Relaxed surfaces of MgHfB2O6 (R-3)

Miller indices refer to the conventional cell with roughly a = 4.7 Å, c = 14.9 Å. A slab's termination, or an adsorbate's site, needn't be the most stable one. Unless it was free, the lattice is the bulk crystal's, which may come from another functional.

A (01-12) slab (6 B, 3 Hf, 3 Mg and 18 O atoms), relaxed in r2SCAN:
30
Lattice="4.7425 0 0 0 5.7267 0 0 0 25.8335" pbc="T T F"
O 1.14 4.782 7.723
B 4.588 4.728 8.089
O 3.777 0.126 8.314
O 3.988 3.531 8.488
Mg 4.68 1.772 9.334
Hf 2.373 4.643 9.27
O 1.716 2.741 9.956
O 0.824 0.019 10.202
B 2.364 2.228 11.071
O 3.743 2.262 11.108
O 3.406 5.155 11.091
B 0.038 5.162 11.166
O 1.667 1.726 12.142
O 0.685 4.522 12.206
Hf 0 2.699 12.917
Mg 2.371 5.562 12.917
O 4.057 0.876 13.628
O 3.075 3.672 13.692
O 1.336 0.243 14.742
B 4.704 0.236 14.668
O 1 3.136 14.725
B 2.378 3.169 14.763
O 3.919 5.379 15.631
O 3.027 2.657 15.878
Mg 0.062 3.626 16.5
Hf 2.369 0.755 16.564
O 0.754 1.867 17.345
O 0.966 5.272 17.52
B 0.154 0.67 17.745
O 3.602 0.616 18.11

A (01-12) slab (6 B, 3 Hf, 3 Mg and 18 O atoms), relaxed in r2SCAN with the first 10 atoms held:
30
Lattice="4.7425 0 0 0 5.7267 0 0 0 24.796" pbc="T T F"
O 3.045 0.77 11.117
O 4.039 3.651 11.107
Mg 0 1.799 11.868
Hf 2.371 4.663 11.868
O 1.697 2.828 12.619
O 0.703 5.674 12.629
B 2.371 2.238 13.666
O 3.749 2.246 13.689
B 0 5.123 13.677
O 3.365 5.116 13.654
O 0.872 2.67 7.495
O 1.588 5.585 7.601
Hf 0.23 1.053 8.22
Mg 2.267 3.861 8.254
O 3.125 1.958 9.04
O 4.033 4.783 9.005
B 2.411 1.398 10.028
B 4.704 4.238 10.015
O 1.029 1.413 10.114
O 1.349 4.274 10.2
O 1.705 1.717 14.79
O 0.665 4.603 14.805
Hf 0.009 2.761 15.362
Mg 2.43 5.615 15.367
O 3.994 0.915 16.391
O 3.163 3.789 16.418
B 0.282 0.37 16.927
B 2.092 3.368 16.983
O 1.01 2.834 17.345
O 1.385 5.626 17.257

A (10-17) slab (24 B, 12 Hf, 12 Mg and 72 O atoms), relaxed in r2SCAN:
120
Lattice="9.485 0 0 -2.3712 10.823 0 0 0 26.5891" pbc="T T F"
O 5.644 0.429 7.598
O 0.914 0.511 7.597
O 8.102 1.078 7.695
B -0.042 1.377 7.929
O 3.475 1.238 7.982
B 4.805 1.416 8.008
Mg 7.344 2.808 8.2
O 1.098 8.538 8.315
O 5.86 8.492 8.383
O 0.114 2.629 8.521
O 5.391 2.618 8.528
Hf 4.682 10.354 8.684
Hf 0.015 10.509 8.66
O 3.443 8.717 8.956
O -1.275 8.805 8.984
B 2.122 9.063 9.041
B 6.894 9.103 9.05
O 7.755 4.335 9.358
O 3.003 4.334 9.47
Mg -0.063 7.303 9.545
Mg 4.689 7.242 9.571
O 0.905 5.441 9.759
O 5.652 5.393 9.755
B 7.027 5.398 9.839
O 1.734 10.117 9.834
O 6.458 10.202 9.769
B 2.292 5.417 9.855
Hf 4.657 3.54 10.287
Hf 0.076 3.565 10.32
O 6.482 0.649 10.367
O 1.72 0.659 10.375
O 2.942 6.501 10.423
O 7.691 6.462 10.41
B 2.372 1.743 10.905
O 3.739 1.815 10.926
B 7.096 1.759 10.927
O 8.461 1.87 10.921
O 0.673 7.992 11.346
O 5.439 7.999 11.334
O 1.635 2.797 11.419
O 6.339 2.81 11.398
Mg 4.77 0.048 11.502
Mg 0.013 0.07 11.478
O -1.38 9.025 11.902
O 3.379 9.009 11.91
B 4.75 9.048 11.915
B -0.007 9.054 11.913
O -0.682 4.345 12.156
O 4.071 4.341 12.18
Hf 2.371 7.218 12.296
Hf 7.13 7.216 12.295
O 0.671 10.096 12.503
O 5.421 10.1 12.49
B -0.003 5.379 12.747
O 1.376 5.417 12.742
O 6.118 5.438 12.747
B 4.739 5.386 12.752
O 0.706 0.841 13.286
O 5.456 0.831 13.292
Mg 2.392 3.643 13.335
Mg 7.093 3.63 13.254
O -0.706 6.432 13.303
O 4.029 6.442 13.297
O 3.366 1.836 13.842
B 0.003 1.895 13.842
B 4.746 1.888 13.837
O 8.109 1.856 13.847
O 1.692 7.996 14.099
O 6.443 8.001 14.086
Hf 2.355 0.057 14.294
Hf 7.114 0.055 14.293
O 0.682 2.928 14.433
O 5.414 2.933 14.409
B 2.364 9.049 14.674
B 7.121 9.042 14.676
O -0.991 9.072 14.687
O 3.735 9.087 14.679
Mg -0.013 7.203 15.111
Mg 4.715 7.225 15.087
O 3.145 4.463 15.191
O 7.85 4.476 15.17
O 6.441 10.104 15.243
O 1.675 10.098 15.255
O 1.024 5.403 15.668
B 2.389 5.514 15.662
O 5.746 5.458 15.663
B 7.113 5.531 15.685
O 1.794 0.811 16.179
O 6.542 0.772 16.166
O 3.003 6.624 16.222
O 7.765 6.614 16.214
Hf -0.076 3.708 16.269
Hf 4.828 3.733 16.302
B 2.458 1.875 16.75
B 7.193 1.856 16.734
O 8.58 1.832 16.831
O 3.833 1.88 16.834
O 0.656 7.894 16.82
O 5.38 7.98 16.755
Mg 4.796 0.032 17.018
Mg -2.308 10.793 17.044
O 6.482 2.939 17.119
O 1.73 2.938 17.231
B 0.22 8.994 17.539
B 4.991 9.033 17.548
O -1.096 9.291 17.605
O 3.671 9.379 17.633
Hf 7.099 7.587 17.929
Hf 2.432 7.742 17.905
O -0.114 4.644 18.068
O 4.094 4.655 18.061
O 1.253 9.604 18.206
O 6.016 9.559 18.274
Mg 2.141 4.466 18.389
B 4.68 5.858 18.581
O 6.01 6.035 18.607
B 0.042 5.897 18.66
O 1.383 6.196 18.894
O -0.914 6.762 18.992
O 3.841 6.844 18.991

A (10-14) slab (8 B, 4 Hf, 4 Mg and 24 O atoms), relaxed in r2SCAN:
40
Lattice="4.7425 0 0 0 7.4355 0 0 0 27.2584" pbc="T T F"
O 0.766 1.54 8.738
O 3.457 6.082 8.694
O 3.325 2.421 9.246
B 4.705 2.451 9.349
O 1.072 6.199 9.393
Hf 2.312 0.47 9.49
Mg 2.295 4.486 9.533
B 4.478 6.467 9.516
O 0.556 3.457 10.147
O 4.043 7.322 10.513
O 1.718 0.935 11.402
O 3.047 4.736 11.435
B 2.379 1.839 12.203
Hf 0.004 3.728 12.154
O 3.745 1.914 12.252
O 0.989 5.573 12.254
B 2.363 5.601 12.28
Mg 0.006 0.025 12.35
O 1.639 2.717 12.97
O 3.037 6.442 13.129
O 4.077 4.019 14.13
O 0.733 0.307 14.289
Mg 2.365 3 14.908
O 3.369 1.111 15.007
B 0.008 4.859 14.978
O 1.383 4.887 15.005
B 4.735 1.186 15.055
Hf 2.367 6.732 15.104
O 4.067 5.724 15.823
O 0.654 2.09 15.857
O 3.07 3.138 16.746
O 1.815 7.003 17.111
B 2.636 3.993 17.742
Mg 0.077 5.974 17.726
Hf 0.059 2.555 17.768
B 2.409 0.574 17.91
O 1.3 4.262 17.865
O 3.789 0.604 18.012
O 1.605 1.485 18.521
O 3.657 4.378 18.565

A (0001) slab (12 B, 6 Hf, 6 Mg and 36 O atoms), relaxed in r2SCAN:
60
Lattice="4.7425 0 0 0 8.2142 0 0 0 30.0892" pbc="T T F"
Mg 0.035 8.147 8.188
O 3.932 1.561 8.594
O 1.308 2.564 8.714
B 4.708 2.722 8.682
O 3.724 6.679 8.716
O 1.856 8.1 8.67
O 4.08 3.895 8.838
O 1.53 5.769 8.807
B 2.36 6.81 8.752
Hf 2.373 1.518 10.011
Hf 0 5.337 10.024
O 3.344 0.026 11.197
O 0.686 1.178 11.2
O 0.648 7.008 11.248
O 3.093 2.932 11.319
O 1.017 4.068 11.314
B 2.39 4.124 11.337
O 3.053 5.315 11.3
B 4.72 8.198 11.256
Mg 2.355 6.868 12.492
Mg 0.015 2.718 12.561
O 1.664 0.186 13.782
O 3.75 1.343 13.785
B 2.373 1.364 13.773
O 1.702 2.566 13.794
O 4.041 4.292 13.799
O 1.374 5.465 13.797
B 4.739 5.481 13.777
O 4.062 6.681 13.796
Hf 0 0 15.045
Hf 2.371 4.107 15.045
O 0.68 1.533 16.294
B 0.003 2.733 16.312
O 3.368 2.75 16.292
O 0.702 3.922 16.29
O 3.04 5.649 16.295
B 2.369 6.85 16.316
O 0.992 6.871 16.305
O 3.078 8.029 16.307
Mg 4.727 5.496 17.528
Mg 2.388 1.346 17.597
B 0.022 0.016 18.833
O 4.095 1.206 18.841
O 1.689 2.899 18.789
B 2.353 4.091 18.752
O 3.726 4.146 18.775
O 1.649 5.283 18.77
O 4.057 7.036 18.889
O 1.398 8.188 18.892
Hf 0 2.877 20.065
Hf 2.37 6.696 20.079
B 2.382 1.404 21.337
O 3.213 2.445 21.283
O 0.663 4.319 21.251
O 2.886 0.114 21.419
O 1.019 1.535 21.373
B 0.034 5.492 21.407
O 3.435 5.65 21.375
O 0.81 6.653 21.495
Mg 4.707 0.067 21.901
